Relaxed structures from a DFT study of these cases:
- bis(ethylcyclopentadienyl)ruthenium adsorbed on a full inhibitor layer of (dimethylamino)trimethylsilane (bound by SiMe3(NMe2) → SiC5H14N* + ½ H2; 2.0 per nm²) on bare W(110)
- the reaction Ru(EtCp)2 → C14H17Ru* + H* (by C-H scission; Ru(EtCp)2 = bis(ethylcyclopentadienyl)ruthenium) at a full inhibitor layer of (dimethylamino)trimethylsilane (bound by SiMe3(NMe2) → SiC5H14N* + ½ H2; 2.0 per nm²) on bare W(110)
- the reaction [C5H14NSi]* + Ru(EtCp)2 → EtCp* + [C5H14NSi]Ru(EtCp)* (Ru(EtCp)2 = bis(ethylcyclopentadienyl)ruthenium) at a full inhibitor layer of (dimethylamino)trimethylsilane (bound by SiMe3(NMe2) → SiC5H14N* + ½ H2; 2.0 per nm²) on bare W(110)
- bis(ethylcyclopentadienyl)ruthenium adsorbed on a full inhibitor layer of (dimethylamino)trimethylsilane (bound by SiMe3(NMe2) → SiC5H14N* + ½ H2; 2.0 per nm²), less one molecule per cell, on bare W(110)
- the reaction Ru(EtCp)2 → C14H17Ru* + H* (by C-H scission; Ru(EtCp)2 = bis(ethylcyclopentadienyl)ruthenium) at a full inhibitor layer of (dimethylamino)trimethylsilane (bound by SiMe3(NMe2) → SiC5H14N* + ½ H2; 2.0 per nm²), less one molecule per cell, on bare W(110)

They can include metastable forms and reference structures, such as a clean host or a free molecule. Learned potentials proposed many of the starting structures, and made any amorphous part.

A slab (C29H60N3RuSi3W84), relaxed in r2SCAN+rVV10 with the first 42 atoms held:
180
Lattice="12.9382 0 0 -5.9863 11.47 0 0 0 30" pbc="T T F"
W 3.862 0.273 6
W 11.586 0.819 6
W 6.373 1.365 6
W 1.159 1.912 6
W 8.883 2.458 6
W 3.669 3.004 6
W -1.545 3.55 6
W 6.179 4.096 6
W 0.965 4.643 6
W 8.69 5.189 6
W 3.476 5.735 6
W -1.738 6.281 6
W 5.986 6.827 6
W 0.772 7.374 6
W 8.497 7.92 6
W 3.283 8.466 6
W -1.931 9.012 6
W 5.793 9.558 6
W 0.579 10.104 6
W -4.635 10.651 6
W 3.09 11.197 6
W 0 0 8.235
W 7.724 0.546 8.235
W 2.51 1.092 8.235
W 10.235 1.639 8.235
W 5.021 2.185 8.235
W -0.193 2.731 8.235
W 7.531 3.277 8.235
W 2.317 3.823 8.235
W 10.042 4.37 8.235
W 4.828 4.916 8.235
W -0.386 5.462 8.235
W 7.338 6.008 8.235
W 2.124 6.554 8.235
W -3.09 7.101 8.235
W 4.635 7.647 8.235
W -0.579 8.193 8.235
W 7.145 8.739 8.235
W 1.931 9.285 8.235
W -3.283 9.832 8.235
W 4.441 10.378 8.235
W -0.772 10.924 8.235
W 3.879 0.268 10.443
W 8.896 2.461 10.436
W 0.969 4.668 10.437
W 11.6 0.808 10.496
W 6.384 1.381 10.471
W 1.16 1.903 10.459
W 3.7 3.011 10.473
W -1.55 3.551 10.459
W 6.188 4.101 10.502
W 8.694 5.201 10.51
W 3.467 5.734 10.467
W -1.749 6.286 10.477
W 5.974 6.798 10.497
W 0.755 7.393 10.468
W 8.496 7.914 10.485
W 3.279 8.454 10.485
W -1.949 8.997 10.495
W 5.806 9.57 10.492
W 0.583 10.105 10.454
W -4.628 10.66 10.487
W 3.104 11.202 10.468
W 2.296 3.863 12.541
W 7.718 0.535 12.559
W 2.513 1.133 12.634
W 10.279 1.641 12.644
W -0.16 2.744 12.611
W 10.03 4.314 12.645
W -0.4 5.488 12.592
W 4.638 7.692 12.637
W -0.551 8.245 12.635
W 7.124 8.738 12.588
W 1.944 9.306 12.624
W -3.279 9.856 12.617
W -0.789 10.949 12.594
W 5.004 2.188 12.677
W 7.558 3.274 12.695
W 7.285 5.987 12.701
W 4.433 10.393 12.699
W 0.042 0.005 12.804
W 4.789 4.943 12.832
W 2.127 6.609 12.775
W -3.143 7.097 12.825
H 1.966 1.926 14.311
C 2.851 4.987 14.361
C -1.917 5.525 14.364
C 10.933 0.139 14.513
C 0.954 1.337 14.453
H 2.228 4.028 14.52
H -0.815 5.217 14.54
H 10.762 1.288 14.568
H 0.274 2.273 14.556
Ru 6.14 3.891 14.749
H 10.508 4.572 14.717
H 12.006 0.114 14.845
H 8.419 2.024 14.911
H -0.614 8.801 14.916
H -2.637 9.665 14.931
C 2.121 6.131 14.972
C 4.188 4.88 15.095
N -3.507 7.75 15.124
H 7.326 7.658 15.173
H -4.411 9.653 15.194
H 1.714 11.449 15.166
H 1.094 5.921 15.258
H 2.261 9.788 15.295
C 7.703 2.547 15.529
H 8.121 6.123 15.457
H 5.759 9.113 15.488
C -3.466 9.174 15.469
H 3.541 0.03 15.734
H 4.059 3.943 15.656
Si -2.077 6.854 15.657
C 8.188 7.19 15.663
C -0.676 8.066 15.745
H 5.989 1.119 15.751
H 0.28 7.556 15.795
C 2.255 10.754 15.812
H 3.867 1.722 15.922
C 6.455 2.054 16.012
H -0.608 3.237 16.02
H 8.853 4.376 16.028
C 4.179 6.035 16.011
C 2.994 6.685 16.009
Si 4.02 11.262 16.143
C 7.949 3.806 16.155
Si 1.483 1.286 16.297
C 3.303 0.894 16.353
H 1.865 8.398 16.538
H -3.296 9.33 16.544
H 10.157 2.255 16.592
C 5.762 9.105 16.582
H 0.144 4.673 16.718
H 5.008 6.254 16.664
H 8.126 7.369 16.744
H -0.775 8.674 16.653
H 1.683 10.653 16.741
N 1.331 2.949 16.805
C 0.032 3.587 16.834
C 5.958 3.019 16.916
H 5.485 8.095 16.9
H 6.787 9.284 16.933
C 6.887 4.093 17.046
C 2.545 7.697 17.009
N 4.848 10.086 17.1
C 10.023 1.36 17.201
H 3.397 8.286 17.34
H 12.519 0.013 17.359
H 3.655 0.702 17.371
H 5.016 2.956 17.437
C -2.317 6.209 17.406
C 0.636 0.197 17.546
H 10.033 5.294 17.482
H 6.71 6.163 17.611
H -4.85 10.703 17.642
H 2.454 4.465 17.735
H 9.091 1.494 17.757
H -0.504 3.414 17.784
H 10.845 1.329 17.919
C 2.151 3.426 17.904
H -1.342 6.009 17.856
H 0.977 6.488 17.934
H 3.053 2.825 18.005
H -2.801 6.97 18.027
C 6.826 5.182 18.077
C 1.841 7.091 18.226
H 0.729 0.707 18.512
C 4.72 10.043 18.54
H 4.737 5 18.64
H 7.796 5.22 18.586
H 2.516 6.448 18.795
H 1.617 3.384 18.869
H 1.486 7.883 18.891
H 4.461 9.031 18.882
H 3.936 10.718 18.887
H 5.658 10.323 19.044
C 5.722 4.985 19.109
H 5.835 4.031 19.629
H 5.747 5.781 19.854

A slab (C24H46N2RuSi2W84), relaxed in r2SCAN+rVV10 with the first 42 atoms held:
159
Lattice="12.9382 0 0 -5.9863 11.47 0 0 0 27.5" pbc="T T F"
W 3.862 0.273 6
W 11.586 0.819 6
W 6.373 1.365 6
W 1.159 1.912 6
W 8.883 2.458 6
W 3.669 3.004 6
W -1.545 3.55 6
W 6.179 4.096 6
W 0.965 4.643 6
W 8.69 5.189 6
W 3.476 5.735 6
W -1.738 6.281 6
W 5.986 6.827 6
W 0.772 7.374 6
W 8.497 7.92 6
W 3.283 8.466 6
W -1.931 9.012 6
W 5.793 9.558 6
W 0.579 10.104 6
W -4.635 10.651 6
W 3.09 11.197 6
W 0 0 8.235
W 7.724 0.546 8.235
W 2.51 1.092 8.235
W 10.235 1.639 8.235
W 5.021 2.185 8.235
W -0.193 2.731 8.235
W 7.531 3.277 8.235
W 2.317 3.823 8.235
W 10.042 4.37 8.235
W 4.828 4.916 8.235
W -0.386 5.462 8.235
W 7.338 6.008 8.235
W 2.124 6.554 8.235
W -3.09 7.101 8.235
W 4.635 7.647 8.235
W -0.579 8.193 8.235
W 7.145 8.739 8.235
W 1.931 9.285 8.235
W -3.283 9.832 8.235
W 4.441 10.378 8.235
W -0.772 10.924 8.235
W -1.552 3.583 10.441
W -1.764 6.273 10.44
W -1.91 9.001 10.44
W 3.874 0.247 10.464
W 11.592 0.838 10.452
W 6.361 1.368 10.46
W 1.176 1.917 10.526
W 8.863 2.465 10.47
W 3.669 2.976 10.482
W 6.178 4.117 10.476
W 0.965 4.628 10.485
W 8.673 5.193 10.49
W 3.469 5.711 10.479
W 5.989 6.839 10.484
W 0.774 7.361 10.485
W 8.479 7.914 10.486
W 3.285 8.461 10.468
W 5.801 9.561 10.466
W 0.6 10.111 10.498
W -4.63 10.665 10.487
W 3.086 11.178 10.473
W 10.278 1.674 12.556
W 5.062 2.156 12.589
W 7.553 3.255 12.647
W 4.839 4.9 12.602
W 2.151 6.525 12.627
W -3.118 7.071 12.603
W 4.605 7.666 12.616
W -0.605 8.17 12.575
W -3.228 9.78 12.592
W 4.423 10.36 12.612
W -0.001 0.033 12.712
W 7.754 0.527 12.737
W 2.608 1.018 12.748
W -0.279 2.755 12.675
W 9.965 4.382 12.718
W -0.462 5.453 12.716
W 7.061 8.785 12.68
W -0.723 10.918 12.676
W 2.316 3.777 12.763
W 7.313 6.097 12.779
W 1.89 9.182 12.818
C 9.527 0.315 14.057
H 10.134 1.255 14.421
C 1.444 5.198 14.41
C -5.331 10.377 14.533
C -3.86 10.719 14.463
Ru 1.086 2.1 14.631
C 8.921 3.714 14.639
H 7.96 3.085 14.669
H 1.929 6.167 14.72
H 7.39 9.295 14.738
H -3.214 9.816 14.723
H -1.485 10.8 14.743
C -0.036 5.09 14.781
H 4.967 5.529 14.992
Si 1.113 10.995 14.975
H 3.572 11.28 15.01
H 9.586 2.993 15.13
N 1.619 9.206 15.113
C 2.106 4.02 15.157
H 5.95 4.046 15.184
N 7.035 5.882 15.213
H -0.382 8.465 15.155
H -2.825 7.002 15.348
C 2.327 0.416 15.366
H 3.163 4.069 15.405
H -0.396 5.932 15.379
C -0.123 3.8 15.537
C 5.834 5.077 15.517
H 5.968 7.676 15.541
H 3.698 9.379 15.451
C -0.698 11.039 15.479
H 5.181 10.357 15.616
C -5.883 11.271 15.568
H 0.866 7.345 15.736
C 0.556 8.387 15.718
H 5.135 0.609 15.772
H 3.289 0.673 15.767
Si 8.538 5.073 15.826
H 7.722 7.794 15.79
C 6.851 7.159 15.931
H 3.014 7.828 15.871
C 2.831 8.907 15.897
H -1.052 3.546 16.042
C 1.158 3.519 16.144
C 1.137 0.555 16.157
C -3.082 6.344 16.187
H -0.917 10.395 16.335
C 5.758 11.022 16.254
H 11.172 0.478 16.367
H 7.513 1.405 16.517
H -2.171 5.804 16.462
C 7.747 0.338 16.577
H 5.603 5.094 16.591
H 8.815 0.254 16.778
H 0.368 8.699 16.755
H 2.717 9.225 16.941
H -3.367 6.961 17.044
H 6.711 6.978 17.007
H 1.087 0.955 17.158
H 1.221 11.401 17.439
H 7.383 3.548 17.468
C 8.136 4.336 17.514
H 6.567 9.468 17.544
C 1.463 3.353 17.599
C 5.957 10.37 17.626
H 2.379 2.766 17.74
H 2.439 5.28 17.827
H 9.046 3.888 17.924
H 0.65 2.801 18.084
H 4.995 10.091 18.061
H 7.798 5.088 18.233
H 0.706 5.31 18.157
C 1.616 4.718 18.277
H 6.457 11.046 18.322
H 1.819 4.614 19.345

A slab (C24H46N2RuSi2W84), relaxed in r2SCAN+rVV10 with the first 42 atoms held:
159
Lattice="12.9382 0 0 -5.9863 11.47 0 0 0 27.5" pbc="T T F"
W 3.862 0.273 6
W 11.586 0.819 6
W 6.373 1.365 6
W 1.159 1.912 6
W 8.883 2.458 6
W 3.669 3.004 6
W -1.545 3.55 6
W 6.179 4.096 6
W 0.965 4.643 6
W 8.69 5.189 6
W 3.476 5.735 6
W -1.738 6.281 6
W 5.986 6.827 6
W 0.772 7.374 6
W 8.497 7.92 6
W 3.283 8.466 6
W -1.931 9.012 6
W 5.793 9.558 6
W 0.579 10.104 6
W -4.635 10.651 6
W 3.09 11.197 6
W 0 0 8.235
W 7.724 0.546 8.235
W 2.51 1.092 8.235
W 10.235 1.639 8.235
W 5.021 2.185 8.235
W -0.193 2.731 8.235
W 7.531 3.277 8.235
W 2.317 3.823 8.235
W 10.042 4.37 8.235
W 4.828 4.916 8.235
W -0.386 5.462 8.235
W 7.338 6.008 8.235
W 2.124 6.554 8.235
W -3.09 7.101 8.235
W 4.635 7.647 8.235
W -0.579 8.193 8.235
W 7.145 8.739 8.235
W 1.931 9.285 8.235
W -3.283 9.832 8.235
W 4.441 10.378 8.235
W -0.772 10.924 8.235
W 5.799 9.546 10.442
W 3.87 0.265 10.467
W 11.588 0.826 10.475
W 6.367 1.378 10.458
W 1.166 1.917 10.479
W 8.887 2.457 10.484
W 3.668 2.995 10.471
W -1.544 3.551 10.47
W 6.186 4.116 10.473
W 0.955 4.637 10.471
W 8.686 5.182 10.492
W 3.472 5.728 10.467
W -1.744 6.265 10.475
W 5.98 6.828 10.471
W 0.779 7.387 10.481
W 8.487 7.903 10.475
W 3.278 8.469 10.481
W -1.938 9.014 10.465
W 0.582 10.107 10.49
W -4.628 10.663 10.469
W 3.074 11.183 10.47
W 10.266 1.635 12.614
W 5.079 2.177 12.59
W 2.339 3.849 12.644
W 4.816 4.913 12.62
W -0.412 5.469 12.611
W 2.113 6.546 12.631
W -3.107 7.088 12.62
W 4.591 7.661 12.607
W -0.61 8.194 12.625
W 7.128 8.754 12.603
W -3.281 9.813 12.62
W 4.426 10.349 12.622
W -0.76 10.921 12.619
W 6.955 11.45 12.601
W 7.755 0.506 12.66
W 2.486 1.075 12.708
W -0.187 2.694 12.71
W 7.562 3.253 12.658
W 9.997 4.384 12.728
W 7.311 6.051 12.754
W 1.873 9.231 12.817
C 9.395 0.276 14.304
C 1.657 2.672 14.515
H 4.162 10.874 14.526
H 2.291 3.64 14.649
C 8.93 3.723 14.643
H 7.909 3.203 14.689
H 9.969 1.114 14.779
H 3.345 1.241 15.11
C 2.275 1.412 15.058
H 5.073 5.873 15.141
C 0.307 2.702 15.166
H 9.544 2.977 15.166
H -0.323 3.581 15.224
N 7.182 6.037 15.163
N 1.871 9.38 15.2
H 5.921 4.327 15.344
H 6.287 7.944 15.339
H -0.239 9.619 15.348
H 5.806 0.47 15.427
H -2.654 7.032 15.362
H 8.058 7.95 15.388
H 2.641 7.437 15.484
H 0.34 7.956 15.489
H 3.869 8.708 15.472
C 5.934 5.383 15.624
H -4.994 10.107 15.594
H -2.552 10.348 15.613
Si 2.209 11.122 15.618
C 7.169 7.411 15.714
C 1.292 0.689 15.842
Si 8.633 5.143 15.791
C 2.863 8.457 15.812
C 0.551 8.994 15.763
C 0.109 1.476 15.895
C 6.647 0.584 16.112
H 6.891 1.65 16.135
C -2.887 6.3 16.14
H -1.989 5.687 16.264
H 12.123 1.179 16.373
C -4.541 10.766 16.35
H 0.495 5.841 16.573
C -3.095 10.347 16.566
H 5.817 5.476 16.712
H 7.128 7.395 16.814
Ru 1.727 2.538 16.869
H 2.816 8.505 16.907
H 0.556 9.079 16.859
H -3.035 9.336 16.973
H 6.351 0.279 17.122
H -3.063 6.829 17.083
H 4.215 10.702 17.09
H -2.582 11.03 17.249
C 3.227 11.153 17.206
H 3.009 5.126 17.339
H -5.13 10.652 17.266
H 9.357 0.732 17.488
H 7.433 3.67 17.459
C 8.194 4.452 17.493
C 0.418 6.169 17.615
H 4.495 2.91 17.692
H -0.438 6.84 17.695
H 1.314 6.747 17.847
H 9.098 4.009 17.923
C 2.696 4.233 17.86
C 3.485 3.059 18.047
H 2.723 10.662 18.044
H 7.855 5.223 18.191
C 1.403 4.005 18.444
H -0.668 4.463 18.372
C 0.278 4.984 18.555
C 2.703 2.103 18.763
C 1.418 2.684 18.999
H 3.022 1.118 19.066
H 0.597 2.217 19.521
H 0.228 5.346 19.59

A slab (C24H46N2RuSi2W84), relaxed in r2SCAN+rVV10 with the first 42 atoms held:
159
Lattice="12.9382 0 0 -5.9863 11.47 0 0 0 27.5" pbc="T T F"
W 3.862 0.273 6
W 11.586 0.819 6
W 6.373 1.365 6
W 1.159 1.912 6
W 8.883 2.458 6
W 3.669 3.004 6
W -1.545 3.55 6
W 6.179 4.096 6
W 0.965 4.643 6
W 8.69 5.189 6
W 3.476 5.735 6
W -1.738 6.281 6
W 5.986 6.827 6
W 0.772 7.374 6
W 8.497 7.92 6
W 3.283 8.466 6
W -1.931 9.012 6
W 5.793 9.558 6
W 0.579 10.104 6
W -4.635 10.651 6
W 3.09 11.197 6
W 0 0 8.235
W 7.724 0.546 8.235
W 2.51 1.092 8.235
W 10.235 1.639 8.235
W 5.021 2.185 8.235
W -0.193 2.731 8.235
W 7.531 3.277 8.235
W 2.317 3.823 8.235
W 10.042 4.37 8.235
W 4.828 4.916 8.235
W -0.386 5.462 8.235
W 7.338 6.008 8.235
W 2.124 6.554 8.235
W -3.09 7.101 8.235
W 4.635 7.647 8.235
W -0.579 8.193 8.235
W 7.145 8.739 8.235
W 1.931 9.285 8.235
W -3.283 9.832 8.235
W 4.441 10.378 8.235
W -0.772 10.924 8.235
W 5.806 9.557 10.446
W 3.868 0.264 10.474
W 11.578 0.814 10.468
W 6.369 1.379 10.456
W 1.159 1.906 10.477
W 8.886 2.457 10.49
W 3.666 2.997 10.466
W -1.535 3.549 10.472
W 6.188 4.113 10.477
W 0.961 4.647 10.466
W 8.687 5.181 10.491
W 3.471 5.73 10.466
W -1.748 6.267 10.477
W 5.978 6.825 10.466
W 0.772 7.386 10.486
W 8.492 7.91 10.479
W 3.274 8.466 10.478
W -1.934 9.01 10.464
W 0.58 10.111 10.493
W -4.628 10.661 10.475
W 3.073 11.183 10.47
W 10.267 1.634 12.618
W 5.073 2.179 12.603
W -0.209 2.744 12.613
W 2.309 3.837 12.625
W 4.807 4.916 12.61
W -0.408 5.454 12.632
W 2.108 6.54 12.629
W -3.11 7.087 12.622
W 4.588 7.655 12.611
W -0.607 8.187 12.623
W 7.107 8.721 12.579
W 4.422 10.343 12.605
W -0.738 10.925 12.612
W 7.772 0.511 12.664
W 2.54 1.124 12.683
W 7.561 3.249 12.669
W 9.998 4.37 12.745
W -3.319 9.837 12.666
W -5.958 11.463 12.693
W 7.308 6.044 12.755
W 1.874 9.216 12.814
C 9.398 0.25 14.308
H 4.166 10.838 14.502
C -4.169 11.253 14.517
H 7.887 3.286 14.714
C 8.932 3.75 14.654
H -3.656 10.241 14.691
H 9.978 1.082 14.789
C -5.579 11.372 15.048
C 2.489 0.998 15.103
H 6.67 10.542 15.148
H 3.558 1.12 15.195
H 9.517 2.989 15.187
H 5.119 5.867 15.195
N 7.222 6.083 15.169
N 1.91 9.319 15.209
H 2.039 3.846 15.259
H -2.733 7.226 15.302
H 8.036 8.039 15.348
H 6.004 4.348 15.403
H 6.266 7.953 15.36
H 3.925 8.687 15.446
H -0.21 9.481 15.382
H 5.815 0.336 15.451
H 2.728 7.39 15.459
H 0.436 7.842 15.528
Si 2.236 11.064 15.627
C 0.257 1.185 15.704
C 1.51 1.858 15.734
C 5.999 5.407 15.668
C 7.183 7.463 15.707
Si 8.704 5.216 15.766
C 2.929 8.411 15.797
C 0.61 8.89 15.792
H -0.685 1.589 16.047
H -1.873 5.848 15.951
C -2.813 6.403 16.022
C 6.659 0.491 16.122
H 6.863 1.566 16.131
H -0.246 4.003 16.15
C 1.777 3.261 16.163
H 2.672 3.293 16.793
C 0.598 3.936 16.843
H 5.907 5.513 16.757
H 7.181 7.455 16.808
Ru 1.627 0.034 16.896
H 2.896 8.444 16.893
H 0.625 8.983 16.888
H -2.879 6.831 17.029
H 6.387 0.19 17.139
H 0.855 4.952 17.146
H 4.27 10.693 17.074
C 3.267 11.107 17.207
H 9.367 0.686 17.499
H 7.589 3.776 17.514
C 8.338 4.571 17.502
H 4.382 1.983 17.571
H -3.572 8.78 17.642
H 0.275 3.382 17.729
H 9.265 4.156 17.91
H 2.791 10.59 18.044
H -1.785 10.743 18.039
C -3.784 9.748 18.068
H 8.012 5.357 18.19
C -2.836 10.791 18.287
H 6.943 9.677 18.465
C -5.066 10.227 18.493
C 4.438 2.042 18.66
C 2.478 0.45 18.856
H 4.787 3.04 18.932
C 1.092 0.092 18.976
H 5.194 1.327 18.991
H 2.381 2.554 19.074
C 3.085 1.746 19.295
H 0.315 0.728 19.373
H 3.193 1.731 20.387

A slab (C24H46N2RuSi2W84), relaxed in r2SCAN+rVV10 with the first 42 atoms held:
159
Lattice="12.9382 0 0 -5.9863 11.47 0 0 0 27.5" pbc="T T F"
W 3.862 0.273 6
W 11.586 0.819 6
W 6.373 1.365 6
W 1.159 1.912 6
W 8.883 2.458 6
W 3.669 3.004 6
W -1.545 3.55 6
W 6.179 4.096 6
W 0.965 4.643 6
W 8.69 5.189 6
W 3.476 5.735 6
W -1.738 6.281 6
W 5.986 6.827 6
W 0.772 7.374 6
W 8.497 7.92 6
W 3.283 8.466 6
W -1.931 9.012 6
W 5.793 9.558 6
W 0.579 10.104 6
W -4.635 10.651 6
W 3.09 11.197 6
W 0 0 8.235
W 7.724 0.546 8.235
W 2.51 1.092 8.235
W 10.235 1.639 8.235
W 5.021 2.185 8.235
W -0.193 2.731 8.235
W 7.531 3.277 8.235
W 2.317 3.823 8.235
W 10.042 4.37 8.235
W 4.828 4.916 8.235
W -0.386 5.462 8.235
W 7.338 6.008 8.235
W 2.124 6.554 8.235
W -3.09 7.101 8.235
W 4.635 7.647 8.235
W -0.579 8.193 8.235
W 7.145 8.739 8.235
W 1.931 9.285 8.235
W -3.283 9.832 8.235
W 4.441 10.378 8.235
W -0.772 10.924 8.235
W 5.799 9.547 10.443
W 3.869 0.265 10.47
W 11.586 0.825 10.475
W 6.368 1.378 10.46
W 1.167 1.916 10.479
W 8.886 2.457 10.486
W 3.67 2.994 10.469
W -1.546 3.55 10.466
W 6.187 4.116 10.475
W 0.953 4.637 10.467
W 8.686 5.182 10.491
W 3.473 5.728 10.464
W -1.744 6.266 10.474
W 5.981 6.828 10.471
W 0.779 7.387 10.481
W 8.488 7.905 10.475
W 3.278 8.469 10.481
W -1.937 9.015 10.467
W 0.582 10.107 10.492
W -4.628 10.663 10.47
W 3.073 11.183 10.472
W 10.262 1.633 12.617
W 5.079 2.179 12.591
W 2.338 3.853 12.632
W 4.818 4.913 12.621
W -0.412 5.471 12.605
W 2.115 6.545 12.628
W -3.105 7.091 12.619
W 4.593 7.659 12.606
W -0.61 8.197 12.627
W 7.13 8.756 12.606
W -3.281 9.817 12.626
W 4.426 10.35 12.622
W -0.761 10.922 12.626
W 6.955 11.448 12.602
W 7.754 0.503 12.664
W 2.485 1.076 12.714
W -0.191 2.687 12.704
W 7.564 3.254 12.665
W 10 4.384 12.725
W 7.316 6.052 12.754
W 1.875 9.224 12.821
C 9.383 0.267 14.313
C 1.634 2.699 14.476
H 4.157 10.873 14.531
H 2.243 3.695 14.606
C 8.949 3.74 14.647
H 7.923 3.232 14.702
H 9.944 1.107 14.799
H 3.353 1.332 15.13
C 2.281 1.48 15.078
C 0.27 2.715 15.112
H -0.376 3.585 15.148
H 5.108 5.9 15.143
H 9.559 2.993 15.174
N 7.214 6.066 15.158
N 1.903 9.334 15.212
H 6.315 7.972 15.328
H 5.759 0.342 15.419
H 5.954 4.358 15.366
H -2.66 7.096 15.354
H 8.085 7.986 15.364
H -0.218 9.458 15.385
H 2.762 7.425 15.457
H 0.456 7.834 15.546
H 3.933 8.747 15.465
C 5.968 5.416 15.632
Si 2.192 11.088 15.618
C 7.201 7.444 15.701
H -4.869 10.173 15.723
Si 8.669 5.173 15.787
C 2.939 8.448 15.804
C 0.612 8.886 15.8
H -2.445 10.52 15.827
C 1.319 0.774 15.897
C 0.112 1.522 15.905
C 6.6 0.508 16.093
H 6.8 1.584 16.08
C -2.849 6.34 16.123
H -1.93 5.747 16.199
H 12.133 1.216 16.389
C -4.475 10.88 16.468
H 5.855 5.525 16.719
Ru 1.683 2.724 16.8
H 7.168 7.435 16.801
C -3.022 10.534 16.757
H 3.272 5.163 16.906
H 2.894 8.472 16.9
H 0.626 8.993 16.895
H 6.32 0.222 17.114
H -3.008 6.849 17.081
H 4.2 10.734 17.106
H -2.937 9.544 17.209
C 3.197 11.154 17.215
H 7.456 3.71 17.443
H -5.094 10.776 17.365
H -2.57 11.267 17.432
H 9.291 0.737 17.498
C 8.219 4.49 17.487
C 2.802 4.439 17.555
H 4.394 2.886 17.841
H 0.75 5.282 17.827
H -1.419 3.117 17.933
H 9.118 4.045 17.923
C 3.39 3.23 18.043
C 1.459 4.496 18.041
H 2.701 10.647 18.047
H 7.875 5.262 18.182
C 2.413 2.556 18.836
C 1.207 3.333 18.837
C -1.318 3.52 18.944
H -1.326 4.61 18.869
H 2.551 1.617 19.353
H 10.745 3.224 19.525
C -0.04 3.009 19.596
H -0.097 1.924 19.723
H 0.043 3.43 20.606

A slab (C24H46N2RuSi2W84), relaxed in r2SCAN+rVV10 with the first 42 atoms held:
159
Lattice="12.9382 0 0 -5.9863 11.47 0 0 0 27.5" pbc="T T F"
W 3.862 0.273 6
W 11.586 0.819 6
W 6.373 1.365 6
W 1.159 1.912 6
W 8.883 2.458 6
W 3.669 3.004 6
W -1.545 3.55 6
W 6.179 4.096 6
W 0.965 4.643 6
W 8.69 5.189 6
W 3.476 5.735 6
W -1.738 6.281 6
W 5.986 6.827 6
W 0.772 7.374 6
W 8.497 7.92 6
W 3.283 8.466 6
W -1.931 9.012 6
W 5.793 9.558 6
W 0.579 10.104 6
W -4.635 10.651 6
W 3.09 11.197 6
W 0 0 8.235
W 7.724 0.546 8.235
W 2.51 1.092 8.235
W 10.235 1.639 8.235
W 5.021 2.185 8.235
W -0.193 2.731 8.235
W 7.531 3.277 8.235
W 2.317 3.823 8.235
W 10.042 4.37 8.235
W 4.828 4.916 8.235
W -0.386 5.462 8.235
W 7.338 6.008 8.235
W 2.124 6.554 8.235
W -3.09 7.101 8.235
W 4.635 7.647 8.235
W -0.579 8.193 8.235
W 7.145 8.739 8.235
W 1.931 9.285 8.235
W -3.283 9.832 8.235
W 4.441 10.378 8.235
W -0.772 10.924 8.235
W -1.548 3.57 10.441
W -1.773 6.284 10.433
W 3.869 0.251 10.48
W 11.602 0.828 10.451
W 6.365 1.358 10.466
W 1.173 1.912 10.516
W 8.864 2.453 10.475
W 3.68 2.969 10.463
W 6.184 4.112 10.471
W 0.964 4.637 10.485
W 8.675 5.185 10.484
W 3.469 5.715 10.475
W 5.986 6.834 10.465
W 0.772 7.375 10.495
W 8.478 7.917 10.483
W 3.281 8.462 10.475
W -1.917 9.016 10.455
W 5.8 9.568 10.464
W 0.593 10.113 10.509
W -4.624 10.677 10.491
W 3.088 11.174 10.489
W 10.306 1.666 12.563
W 5.068 2.167 12.58
W 4.861 4.902 12.594
W -0.512 5.446 12.643
W -3.13 7.072 12.611
W 4.601 7.645 12.615
W -0.592 8.177 12.603
W 7.057 8.737 12.602
W -3.317 9.796 12.622
W 4.455 10.35 12.622
W -0.267 2.772 12.678
W 7.55 3.237 12.656
W 2.403 3.794 12.681
W 9.945 4.362 12.712
W 2.186 6.538 12.664
W -0.758 10.907 12.708
W 0.038 0.064 12.793
W 7.757 0.506 12.764
W 2.563 1.075 12.755
W 7.321 6.073 12.774
W 1.893 9.171 12.834
H -1.368 6.882 13.73
C 9.528 0.317 14.059
H 10.141 1.267 14.407
C 0.265 4.453 14.375
C 1.715 4.96 14.397
C -4.153 10.964 14.409
C 8.925 3.727 14.648
H 1.816 6.108 14.573
H -3.612 9.968 14.628
H 7.923 3.179 14.708
Ru 1.114 2.375 14.797
H -1.554 10.61 14.759
C -5.616 10.84 14.832
Si 1.068 10.903 14.973
H 3.62 11.273 15.009
H 9.553 2.98 15.15
H 5.042 5.66 15.092
N 1.696 9.155 15.139
H 7.024 9.835 15.142
C 2.374 0.647 15.232
N 7.127 5.971 15.181
H 5.99 4.172 15.316
H -2.955 7.243 15.347
H -0.241 8.272 15.257
H 3.426 0.792 15.386
H 6.077 7.777 15.441
H 3.775 9.507 15.444
H 7.842 7.937 15.488
C -0.749 10.826 15.491
C 2.225 4.205 15.581
C 5.921 5.222 15.599
C -0.065 3.977 15.7
Si 8.628 5.151 15.788
H 1.087 7.237 15.787
C 7.004 7.312 15.791
H 3.223 7.892 15.834
C 0.715 8.263 15.785
H 5.047 0.338 15.922
C 0.179 0.398 15.889
H 3.261 4.201 15.902
C 2.953 8.953 15.888
H -1.988 5.955 16.04
H 11.022 0.677 16.148
H -1.061 3.766 16.071
C -2.973 6.428 16.077
C 1.432 0.904 16.29
H -0.905 10.077 16.27
H 7.33 1.368 16.475
C 1.143 3.882 16.457
C 7.65 0.325 16.553
H 8.726 0.33 16.728
H 5.762 5.305 16.683
C 11.904 0.476 16.757
H 0.553 8.565 16.83
H 6.975 7.244 16.889
H 2.831 9.24 16.941
H 5.571 9.8 16.909
H -3.106 6.871 17.07
H 1.665 1.317 17.261
H 12.006 1.326 17.439
H 1.174 11.361 17.432
H 7.538 3.648 17.497
C 8.263 4.465 17.507
C 5.707 10.661 17.565
C 1.251 3.676 17.932
H 9.195 4.065 17.919
H 2.213 3.213 18.178
H 7.909 5.23 18.204
H 6.57 10.461 18.205
H 4.822 10.741 18.2
H 0.467 3 18.285
H 1.921 5.703 18.334
H 0.173 5.491 18.443
C 1.134 5.019 18.66
H 1.217 4.889 19.74
